Relaxed surfaces of Ca3Bi2O (Pbam)

Miller indices refer to the conventional cell with roughly a = 11.8 Å, b = 11.8 Å, c = 4.5 Å. A slab's termination, or an adsorbate's site, needn't be the most stable one. Unless it was free, the lattice is the bulk crystal's, which may come from another functional.

A (010) slab (8 Bi, 12 Ca and 4 O atoms), relaxed in r2SCAN+rVV10:
24
Lattice="4.5441 0 0 0 11.4661 0 0 0 26.7758" pbc="T T F"
Ca 0 8.725 7.731
O 2.272 8.285 8.005
Ca 2.272 6.192 8.727
Bi 0 0.266 8.92
Bi 0 4.17 9.597
Ca 2.272 9.515 10.087
Ca 2.272 2.043 10.64
Bi 0 7.128 10.806
Bi 0 11.27 11.92
Ca 2.272 5.3 12.418
O 2.272 3.125 12.583
Ca 0 2.784 13.118
Ca 0 8.517 13.658
O 2.272 8.858 14.193
Ca 2.272 11.033 14.357
Bi 0 5.537 14.855
Bi 0 1.394 15.97
Ca 2.272 7.776 16.135
Ca 2.272 3.782 16.689
Bi 0 9.903 17.179
Bi 0 5.999 17.856
Ca 2.272 0.459 18.049
O 2.272 2.552 18.771
Ca 0 2.992 19.045

A (110) slab (16 Bi, 24 Ca and 8 O atoms), relaxed in r2SCAN+rVV10:
48
Lattice="4.5441 0 0 0 16.7187 0 0 0 31.5145" pbc="T T F"
Ca 0 15.646 7.543
O 2.272 15.331 8.013
Bi 0 2.011 8.28
Bi 0 11.118 8.41
Ca 2.272 13.299 8.882
Ca 2.272 4.196 9.141
Ca 2.272 0.048 9.841
Bi 0 6.682 9.93
Ca 2.272 9.252 10.162
Bi 0 14.388 10.876
O 2.272 3.729 11.25
Ca 0 3.059 11.381
Ca 0 11.308 11.683
O 2.272 10.689 11.857
Bi 0 0.166 12.579
Ca 2.272 5.453 12.568
Bi 0 7.849 12.677
Ca 2.272 14.557 13.407
Ca 2.272 10.05 13.937
Bi 0 3.949 14.596
Ca 2.272 1.193 14.66
Bi 0 12.432 14.76
O 2.272 15.759 15.251
Ca 0 6.991 15.729
Ca 0 15.608 15.786
O 2.272 6.841 16.264
Bi 0 10.167 16.754
Bi 0 1.932 16.918
Ca 2.272 4.688 16.854
Ca 2.272 12.55 17.578
Ca 2.272 8.043 18.107
Bi 0 14.751 18.838
Ca 2.272 0.428 18.947
Bi 0 5.715 18.936
O 2.272 11.911 19.658
Ca 0 11.292 19.831
Ca 0 2.822 20.134
O 2.272 2.152 20.264
Bi 0 8.211 20.639
Ca 2.272 13.348 21.353
Bi 0 15.918 21.584
Ca 2.272 5.832 21.673
Ca 2.272 1.685 22.373
Ca 2.272 9.3 22.632
Bi 0 11.482 23.105
Bi 0 3.87 23.235
O 2.272 7.269 23.501
Ca 0 6.954 23.972

A (120) slab (16 Bi, 24 Ca and 8 O atoms), relaxed in r2SCAN+rVV10 with the first 17 atoms held:
48
Lattice="4.5441 0 0 0 25.9601 0 0 0 24.9793" pbc="T T F"
O 2.272 11.371 11.079
Ca 2.272 17.147 11.121
Ca 2.272 20.817 11.196
O 2.272 24.78 11.307
Bi 0 3.298 11.554
Ca 0 24.259 11.644
Ca 0 11.385 11.7
Ca 2.272 5.676 11.922
Bi 0 8.128 11.9
Bi 0 14.596 11.942
Ca 2.272 0.869 12.095
Bi 0 18.785 12.884
Bi 0 21.729 13.511
Ca 2.272 13.685 14.299
Bi 0 6.426 14.494
Ca 2.272 8.879 14.473
Bi 0 25.919 14.453
Bi 0 8.83 7.66
Bi 0 11.678 7.894
Bi 0 22.288 9.013
Bi 0 15.613 9.132
Ca 2.272 3.384 9.241
Ca 2.272 24.588 9.157
Bi 0 1.165 9.288
Ca 0 19.055 9.276
Ca 0 6.187 9.362
O 2.272 5.524 9.627
Ca 2.272 9.602 9.833
Ca 2.272 13.196 9.822
O 2.272 18.993 9.906
Ca 0 3.144 14.781
Ca 0 16.326 14.813
Bi 0 11.249 14.871
O 2.272 15.681 15.112
Ca 2.272 19.56 15.366
Ca 2.272 23.206 15.408
O 2.272 3.15 15.72
Ca 2.272 5.176 16.432
Ca 2.272 1.052 16.487
O 2.272 21.4 16.634
O 2.272 8.922 16.859
Ca 0 8.413 17.009
Ca 2.272 11.134 17.166
Bi 0 13.318 17.211
Ca 0 21.343 17.243
Ca 2.272 15.833 17.282
Bi 0 24.85 17.303
Bi 0 18.134 17.5

A (130) slab (24 Bi, 36 Ca and 12 O atoms), relaxed in r2SCAN+rVV10 with the first 29 atoms held:
72
Lattice="4.5441 0 0 0 36.4868 0 0 0 28.0825" pbc="T T F"
Bi 0 31.051 11.663
O 2.272 15.853 11.946
Bi 0 26.222 12.032
Ca 2.272 28.628 12.046
O 2.272 21.757 12.447
Ca 2.272 10.134 12.755
Ca 2.272 17.82 12.922
Ca 0 21.291 12.857
Ca 2.272 23.9 12.925
Ca 2.272 0.414 13.218
Ca 2.272 6.494 13.221
Ca 0 3.023 13.286
Ca 2.272 14.18 13.388
O 2.272 2.557 13.696
Ca 2.272 32.173 14.097
Bi 0 34.579 14.111
O 2.272 8.461 14.197
Bi 0 29.75 14.48
Bi 0 11.777 14.576
Ca 0 8.566 14.809
Bi 0 16.06 14.89
Bi 0 19.064 15.076
Ca 0 26.558 15.157
Bi 0 23.347 15.391
Bi 0 5.374 15.487
O 2.272 26.663 15.769
Bi 0 0.545 15.855
Ca 2.272 2.951 15.869
O 2.272 32.567 16.271
Ca 0 4.923 7.772
Bi 0 1.697 7.897
O 2.272 5.25 8.16
Ca 2.272 36.107 8.965
Ca 2.272 7.007 9.521
Ca 0 28.705 9.475
Ca 2.272 32.011 9.549
Ca 2.272 3.4 9.714
Ca 2.272 25.977 9.743
O 2.272 28.211 9.698
Bi 0 23.8 10.048
O 2.272 34.123 9.976
Ca 2.272 21.252 10.346
Bi 0 18.954 10.527
Bi 0 0.912 10.861
Ca 0 34.217 10.911
Bi 0 8.711 10.973
Bi 0 5.384 11.137
Ca 0 15.837 11.3
Bi 0 12.271 11.595
Ca 2.272 34.779 16.353
Ca 2.272 20.835 16.709
Ca 0 31.972 16.694
Ca 2.272 28.587 16.762
Ca 2.272 11.231 17.004
Ca 0 13.917 17.146
Ca 2.272 17.222 17.22
Ca 2.272 25.026 17.267
O 2.272 13.322 17.513
Ca 2.272 6.407 17.831
Bi 0 8.873 17.917
Bi 0 3.945 18.153
O 2.272 19.219 18.196
Bi 0 22.72 18.319
Ca 0 19.267 18.811
Bi 0 29.663 18.823
Bi 0 26.803 18.966
Bi 0 16.1 19.525
Ca 2.272 13.793 19.641
Bi 0 11.281 19.906
O 2.272 6.885 20.203
Ca 2.272 9.104 20.185
Ca 0 6.377 20.301
